Relaxed crystal structures

Y2PtGe (P21/m), relaxed in r2SCAN:
{"group": "P2_1/m", "cell": {"a": 5.796, "b": 4.296, "c": 7.825, "beta": 110.26}, "sites": [["Y", "2e", 0.2172, 0.25, 0.4419], ["Y", "2e", 0.226, 0.25, 0.9157], ["Pt", "2e", 0.6542, 0.25, 0.2894], ["Ge", "2e", 0.6741, 0.25, 0.7937]]}

Y2PtGe (P21/m), relaxed in PBEsol:
{"group": "P2_1/m", "cell": {"a": 5.741, "b": 4.255, "c": 7.742, "beta": 110.43}, "sites": [["Y", "2e", 0.2151, 0.25, 0.4405], ["Y", "2e", 0.2255, 0.25, 0.9155], ["Pt", "2e", 0.6497, 0.25, 0.289], ["Ge", "2e", 0.6739, 0.25, 0.7932]]}
